Relaxed structures from a DFT study of one Cu atom on free-standing graphene with a divacancy whose 4 rim atoms are replaced by N

They can include metastable forms and reference structures, such as a clean host or a free molecule. Learned potentials proposed many of the starting structures, and made any amorphous part.

A slab (C66CuN4, net moment 1 μB), relaxed in r2SCAN+rVV10:
71
Lattice="14.7285 0 0 -7.3642 12.7552 0 0 0 14" pbc="T T F"
Cu -0.001 0 6.984
C 9.228 0.339 6.986
C 11.729 0.278 6.988
C 4.271 0.384 6.979
C 6.745 0.356 6.982
N 1.853 0.469 6.977
C 11.757 1.715 6.981
N -0.522 1.84 6.977
C 1.883 1.83 6.978
C 4.31 1.796 6.981
C 6.771 1.77 6.982
C 9.252 1.755 6.982
C 10.503 2.439 6.981
C 0.642 2.547 6.98
C 3.092 2.525 6.983
C 5.544 2.486 6.985
C 8.014 2.467 6.984
C 12.988 2.458 6.979
C -1.806 3.892 6.983
C 0.638 3.942 6.988
C 3.085 3.932 6.994
C 5.541 3.901 6.996
C 8.004 3.882 6.99
C 10.469 3.864 6.984
C -0.602 4.632 6.99
C 1.861 4.639 6.998
C 4.314 4.615 7.003
C 6.769 4.595 6.999
C 9.234 4.581 6.99
C 11.684 4.594 6.986
C -3.066 6.021 6.991
C -0.622 6.045 6.998
C 1.838 6.045 7.01
C 4.297 6.022 7.016
C 6.756 6.005 7.01
C 9.217 6.006 6.997
C 3.064 6.734 7.019
C 5.524 6.711 7.019
C 7.983 6.711 7.006
C 10.428 6.735 6.994
C -1.855 6.75 6.996
C 0.605 6.75 7.008
C 3.048 8.14 7.023
C 5.501 8.116 7.022
C 7.963 8.124 7.007
C -4.323 8.162 6.996
C -1.873 8.175 6.999
C 0.592 8.161 7.012
C 4.276 8.823 7.023
C 6.723 8.814 7.014
C -3.108 8.891 6.994
C -0.642 8.874 7.003
C 1.82 8.855 7.017
C 9.167 8.864 6.999
C 4.269 10.231 7.013
C 6.72 10.209 7.006
C -5.626 10.298 6.993
C -3.142 10.317 6.99
C -0.652 10.289 6.997
C 1.818 10.27 7.008
C 5.479 10.925 7.005
N 7.884 10.915 6.995
C -4.396 11.041 6.986
C -1.89 11 6.989
C 0.59 10.986 6.998
C 3.052 10.96 7.006
N 5.509 12.286 6.993
C -1.866 12.417 6.983
C 0.616 12.4 6.988
C 3.09 12.372 6.993
C -4.367 12.478 6.98

A slab (C66N4), relaxed in r2SCAN+rVV10:
70
Lattice="14.7285 0 0 -7.3642 12.7552 0 0 0 14" pbc="T T F"
N 1.883 0.435 6.849
N -0.552 1.841 6.847
C 1.881 1.756 6.877
C 0.593 2.5 6.874
C 3.093 2.506 6.944
C 12.997 2.484 6.93
C 0.636 3.924 6.936
C -0.589 4.631 6.948
C -4.335 12.491 6.938
C 4.3 0.388 6.967
C 6.766 0.365 7.002
C 9.233 0.352 7.023
C 11.756 1.734 6.998
C 4.318 1.798 6.961
C 6.784 1.782 6.996
C 9.258 1.763 7.012
C 10.518 2.449 6.997
C 5.556 2.497 6.981
C 8.024 2.477 7.001
C -1.802 3.911 6.952
C 3.091 3.919 6.964
C 5.551 3.906 6.984
C 8.013 3.895 6.993
C 10.482 3.883 6.982
C 1.861 4.63 6.961
C 4.317 4.617 6.981
C 6.784 4.605 6.992
C 9.247 4.596 6.989
C 11.692 4.61 6.975
C -3.054 6.035 6.986
C 1.853 6.04 6.98
C 4.31 6.033 6.993
C 6.773 6.023 7
C 9.229 6.017 6.996
C -0.604 6.053 6.971
C 3.082 6.742 6.996
C 5.54 6.736 7.004
C 7.996 6.722 7.008
C 10.447 6.741 6.997
C -1.837 6.759 6.986
C 0.619 6.753 6.983
C 5.532 8.146 7.025
C 7.981 8.144 7.032
C -4.299 8.165 7.009
C -1.855 8.18 6.999
C 0.609 8.17 7.001
C 3.075 8.158 7.014
C -3.09 8.892 7.008
C -0.621 8.88 7.002
C 1.841 8.87 7.016
C 4.301 8.856 7.032
C 6.757 8.852 7.048
C 9.194 8.865 7.033
C -3.125 10.326 7.002
C -0.632 10.299 7.006
C 1.836 10.279 7.03
C -4.364 11.041 7.002
C -1.866 11.013 6.996
C 0.608 10.994 7.017
C -1.841 12.424 6.993
C 0.626 12.41 7.014
C 3.093 12.388 7.047
C 11.727 0.285 7.068
C -5.604 10.291 7.064
C 4.3 10.27 7.061
C 6.8 10.275 7.12
C 3.075 10.977 7.051
C 5.511 11.019 7.123
N 7.945 10.934 7.153
N 5.51 12.34 7.151
